Relaxed structures from a DFT study of a vacancy of O next to interstitial H in InGaZnO4 (P2/m); Ga and Zn ordered in rows

They can include metastable forms, forms that only their symmetry keeps from distorting, and reference structures, such as a clean host or a free molecule. Many lattices were held, and may come from another functional. Learned potentials proposed many of the starting structures, and made any amorphous part.

A supercell with the defect (12 Ga, 1 H, 12 In, 47 O and 12 Zn atoms, charge +1), relaxed in r2SCAN:
84
Lattice="1.6403 4.7527 -8.5799 1.5974 -6.6892 -8.6074 -9.9304 5.6838 -0.0275" pbc="T T T"
Ga -1.728 0.905 -17.145
O -0.104 -0.07 -16.957
O -5.004 2.861 -16.869
O -1.746 0.884 -15.024
O -6.64 3.881 -15.042
Ga -5.02 2.84 -14.739
Zn -0.045 -0.036 -14.625
O -3.369 -0.047 -12.8
O -5.066 2.837 -12.798
O 1.645 -2.845 -12.659
O -1.68 2.841 -12.659
O 0.008 0.004 -12.649
O -6.671 5.669 -12.645
In -5.019 0.904 -11.687
In -1.705 0.923 -11.66
In -3.358 3.779 -11.663
In -0.051 -1.932 -11.65
In -6.672 3.743 -11.561
In 1.594 0.946 -11.519
O -3.393 1.857 -10.655
O -0.045 -3.865 -10.616
O -1.723 -0.991 -10.644
O -5.01 4.695 -10.595
O -6.673 7.593 -10.588
O -5.02 -0.998 -10.543
O 1.593 -0.984 -10.467
O -6.688 1.818 -10.526
O -0.064 1.904 -10.482
O -1.69 4.741 -10.512
Zn -0.054 -3.84 -8.652
Zn -1.699 -0.982 -8.663
Zn -3.352 1.87 -8.675
Ga -5.019 -0.993 -8.6
H -8.236 0.948 -8.589
Ga -6.685 1.836 -8.597
Zn -4.989 4.712 -8.615
Ga -1.694 4.735 -8.568
Zn -6.647 7.594 -8.608
Ga 1.601 -0.978 -8.528
Ga -0.054 1.89 -8.537
O -3.409 -1.96 -8.375
O -5.069 0.891 -8.379
O 1.564 0.912 -8.352
O -6.714 3.712 -8.388
O -0.003 -1.924 -8.252
O -1.657 0.949 -8.252
O -3.282 3.793 -8.255
O -0.065 3.785 -8.346
O -4.937 6.66 -8.259
O -6.807 1.776 -6.535
O 0.091 -3.852 -6.433
O -5.049 -1.002 -6.438
O -0.067 1.882 -6.411
O -8.336 4.686 -6.446
O -1.714 4.727 -6.405
O -1.621 -0.955 -6.315
O -3.302 1.901 -6.312
O -4.941 4.747 -6.328
O -6.581 7.638 -6.338
Zn -3.344 -1.925 -6.061
Ga -0.012 -1.93 -6.12
Zn -5.016 0.929 -6.057
Ga -1.677 0.935 -6.131
Zn -6.643 3.745 -6.052
Ga -3.311 3.785 -6.118
Zn -8.29 6.633 -6.069
Ga -4.961 6.646 -6.131
Zn -0.009 3.822 -6.033
Ga -8.318 0.908 -5.897
O -0.015 -1.954 -4.176
O -1.673 0.937 -4.181
O -3.306 3.788 -4.167
O -5.001 0.959 -4.074
O -6.613 3.754 -4.074
O -8.258 6.633 -4.089
In -1.676 -0.964 -3.058
In -3.319 1.887 -3.052
In -0.006 1.898 -3.093
In -8.283 4.726 -3.067
In -4.967 4.741 -3.061
In -6.619 1.886 -2.958
O -0.032 0.004 -2.015
O -4.948 2.85 -1.903
Zn -0.008 0.007 -0.05

A supercell with the defect (12 Ga, 1 H, 12 In, 47 O and 12 Zn atoms, charge +1), relaxed in HSE06:
84
Lattice="1.6403 4.7527 -8.5799 1.5974 -6.6892 -8.6074 -9.9304 5.6838 -0.0275" pbc="T T T"
Ga -1.736 0.903 -17.154
O -0.118 -0.078 -16.963
O -4.995 2.856 -16.872
O -1.753 0.883 -15.02
O -6.633 3.88 -15.032
Ga -5.014 2.839 -14.729
Zn -0.05 -0.039 -14.621
O -3.371 -0.048 -12.791
O -5.065 2.834 -12.792
O -6.672 5.668 -12.657
O 1.641 -2.85 -12.644
O 0.003 0.002 -12.64
O -1.68 2.842 -12.646
In -5.019 0.903 -11.685
In -1.706 0.922 -11.661
In -3.359 3.778 -11.662
In -0.051 -1.932 -11.648
In -6.672 3.745 -11.57
In 1.594 0.945 -11.531
O -1.723 -0.991 -10.655
O -3.393 1.856 -10.667
O -0.05 -3.864 -10.623
O -5.014 4.697 -10.612
O -6.673 7.587 -10.606
O -5.019 -0.999 -10.549
O 1.598 -0.981 -10.478
O -6.683 1.825 -10.528
O -0.058 1.901 -10.493
O -1.689 4.742 -10.519
Zn -0.076 -3.825 -8.656
Zn -1.703 -0.978 -8.67
Zn -3.348 1.873 -8.682
Ga -5.022 -0.998 -8.608
H -8.226 0.952 -8.584
Ga -6.671 1.845 -8.603
Zn -4.986 4.716 -8.626
Ga -1.698 4.731 -8.578
Zn -6.647 7.589 -8.62
Ga 1.599 -0.978 -8.54
Ga -0.056 1.883 -8.549
O -3.417 -1.966 -8.383
O -5.071 0.884 -8.386
O 1.558 0.908 -8.361
O -6.719 3.714 -8.394
O -0.078 3.775 -8.354
O 0 -1.913 -8.258
O -1.652 0.953 -8.257
O -3.279 3.797 -8.262
O -4.935 6.662 -8.263
O -6.804 1.778 -6.533
O 0.093 -3.841 -6.421
O -5.053 -1.005 -6.432
O -0.069 1.877 -6.406
O -8.34 4.687 -6.443
O -1.718 4.722 -6.399
O -1.616 -0.947 -6.306
O -3.291 1.908 -6.303
O -4.931 4.753 -6.32
O -6.575 7.64 -6.327
Zn -3.344 -1.926 -6.052
Ga -0.009 -1.921 -6.112
Zn -5.01 0.926 -6.051
Ga -1.671 0.939 -6.119
Ga -3.308 3.788 -6.107
Zn -8.291 6.634 -6.057
Ga -4.958 6.648 -6.122
Zn -6.645 3.752 -6.046
Zn -0.012 3.817 -6.023
Ga -8.314 0.911 -5.906
O -0.016 -1.949 -4.171
O -1.671 0.938 -4.17
O -3.309 3.787 -4.157
O -4.998 0.957 -4.064
O -6.614 3.759 -4.064
O -8.261 6.636 -4.071
In -1.677 -0.964 -3.057
In -3.32 1.887 -3.052
In -0.006 1.898 -3.079
In -8.283 4.725 -3.065
In -4.967 4.741 -3.06
In -6.62 1.885 -2.969
O -0.032 0 -2.022
O -4.951 2.848 -1.911
Zn -0.007 -0.02 -0.054

A supercell with the defect (12 Ga, 1 H, 12 In, 47 O and 12 Zn atoms, charge +1), relaxed in PBEsol:
84
Lattice="1.6403 4.7527 -8.5799 1.5974 -6.6892 -8.6074 -9.9304 5.6838 -0.0275" pbc="T T T"
Ga -1.729 0.905 -17.146
O -0.102 -0.069 -16.953
O -5.008 2.86 -16.867
O -1.745 0.886 -15.024
O -6.645 3.88 -15.046
Ga -5.019 2.84 -14.737
Zn -0.047 -0.038 -14.626
O -3.369 -0.048 -12.797
O -5.066 2.836 -12.796
O 1.645 -2.847 -12.661
O 0.006 0.003 -12.653
O -1.68 2.841 -12.661
O -6.671 5.669 -12.647
In -5.019 0.903 -11.686
In -1.705 0.922 -11.66
In -3.358 3.778 -11.662
In -0.051 -1.933 -11.65
In -6.672 3.743 -11.563
In 1.594 0.946 -11.523
O -3.392 1.856 -10.652
O -0.045 -3.864 -10.613
O -1.722 -0.991 -10.642
O -5.011 4.696 -10.594
O -6.672 7.592 -10.588
O -5.021 -0.998 -10.544
O 1.594 -0.984 -10.47
O -6.689 1.817 -10.524
O -0.063 1.903 -10.485
O -1.69 4.741 -10.513
Zn -1.699 -0.982 -8.663
Zn -3.348 1.872 -8.674
Zn -0.048 -3.843 -8.65
Ga -5.02 -0.995 -8.599
H -8.251 0.94 -8.59
Ga -6.677 1.84 -8.597
Zn -4.986 4.715 -8.615
Ga -1.693 4.735 -8.569
Zn -6.647 7.595 -8.61
Ga 1.601 -0.979 -8.531
Ga -0.052 1.889 -8.54
O -3.407 -1.959 -8.372
O -5.063 0.892 -8.374
O 1.569 0.912 -8.351
O -6.709 3.716 -8.383
O -0.005 -1.925 -8.251
O -1.656 0.948 -8.252
O -3.283 3.793 -8.255
O -0.063 3.786 -8.343
O -4.94 6.66 -8.257
O -6.805 1.776 -6.537
O 0.087 -3.852 -6.436
O -5.047 -1.002 -6.439
O -0.065 1.883 -6.412
O -8.335 4.689 -6.447
O -1.713 4.727 -6.406
O -1.626 -0.955 -6.318
O -3.303 1.9 -6.315
O -4.944 4.745 -6.331
O -6.585 7.636 -6.339
Zn -3.345 -1.926 -6.06
Ga -0.012 -1.927 -6.119
Zn -5.015 0.927 -6.057
Ga -1.676 0.936 -6.129
Zn -6.646 3.746 -6.052
Ga -3.312 3.785 -6.115
Zn -8.292 6.634 -6.068
Ga -4.961 6.646 -6.129
Zn -0.011 3.821 -6.032
Ga -8.319 0.908 -5.9
O -0.015 -1.952 -4.175
O -1.672 0.937 -4.178
O -3.307 3.788 -4.164
O -5 0.958 -4.077
O -6.614 3.755 -4.078
O -8.259 6.634 -4.09
In -1.676 -0.964 -3.057
In -3.32 1.886 -3.05
In -0.006 1.898 -3.088
In -8.283 4.726 -3.067
In -4.967 4.741 -3.06
In -6.62 1.885 -2.963
O -0.031 0.004 -2.012
O -4.949 2.849 -1.905
Zn -0.009 0.015 -0.047

A supercell with the defect (12 Ga, 1 H, 12 In, 47 O and 12 Zn atoms, charge +1), relaxed in RPBE:
84
Lattice="1.6403 4.7527 -8.5799 1.5974 -6.6892 -8.6074 -9.9304 5.6838 -0.0275" pbc="T T T"
Ga -1.718 0.905 -17.144
O -0.086 -0.067 -16.959
O -5.018 2.875 -16.877
O -1.741 0.883 -15.019
O -6.646 3.887 -15.046
Ga -5.025 2.845 -14.735
Zn -0.039 -0.034 -14.625
O -3.369 -0.047 -12.801
O -5.074 2.838 -12.794
O 1.651 -2.839 -12.665
O 0.011 0.006 -12.652
O -1.679 2.841 -12.666
O -6.667 5.67 -12.631
In -5.021 0.903 -11.687
In -1.706 0.922 -11.661
In -3.359 3.779 -11.67
In -0.051 -1.934 -11.649
In 1.593 0.947 -11.512
In -6.673 3.74 -11.545
O -3.396 1.857 -10.652
O -0.039 -3.868 -10.615
O -1.724 -0.992 -10.64
O -5.007 4.69 -10.584
O -6.674 7.597 -10.578
O -5.02 -1 -10.546
O 1.588 -0.985 -10.466
O -6.702 1.802 -10.52
O -0.07 1.907 -10.482
O -1.694 4.739 -10.515
Zn 1.586 -6.624 -8.653
Zn -1.692 -0.989 -8.662
Zn -3.352 1.869 -8.675
Zn -0.002 -3.873 -8.647
Ga -5.022 -0.996 -8.602
H -8.261 0.937 -8.585
Ga -6.693 1.829 -8.597
Zn -4.99 4.711 -8.606
Ga -1.691 4.737 -8.571
Zn -6.649 7.605 -8.601
Ga 1.597 -0.982 -8.528
Ga -0.052 1.897 -8.54
O -3.407 -1.957 -8.372
O -5.069 0.892 -8.379
O 1.567 0.913 -8.354
O -6.713 3.708 -8.394
O -0.001 -1.944 -8.259
O -1.654 0.947 -8.259
O -3.28 3.793 -8.258
O -0.054 3.797 -8.349
O -4.937 6.663 -8.267
O -6.815 1.772 -6.542
O 0.091 -3.857 -6.431
O -5.051 -1 -6.428
O -0.066 1.887 -6.404
O -8.334 4.686 -6.44
O -1.713 4.729 -6.399
O -1.622 -0.959 -6.32
O -3.308 1.898 -6.316
O -4.948 4.743 -6.327
O -6.584 7.642 -6.338
Zn -3.345 -1.925 -6.065
Ga -0.012 -1.934 -6.117
Zn -5.022 0.934 -6.057
Ga -1.678 0.934 -6.135
Zn -6.644 3.737 -6.05
Ga -3.31 3.784 -6.116
Zn -8.29 6.633 -6.077
Ga -4.96 6.647 -6.131
Zn -0.004 3.827 -6.036
Ga -8.321 0.907 -5.881
O -0.015 -1.957 -4.174
O -1.678 0.934 -4.186
O -3.306 3.787 -4.166
O -5.006 0.964 -4.078
O -6.615 3.748 -4.077
O -8.255 6.631 -4.099
In -1.676 -0.963 -3.056
In -0.009 1.897 -3.111
In -8.285 4.726 -3.066
In -4.968 4.741 -3.065
In -3.319 1.886 -3.048
In -6.618 1.887 -2.943
O -0.033 0.011 -2.014
O -4.942 2.853 -1.9
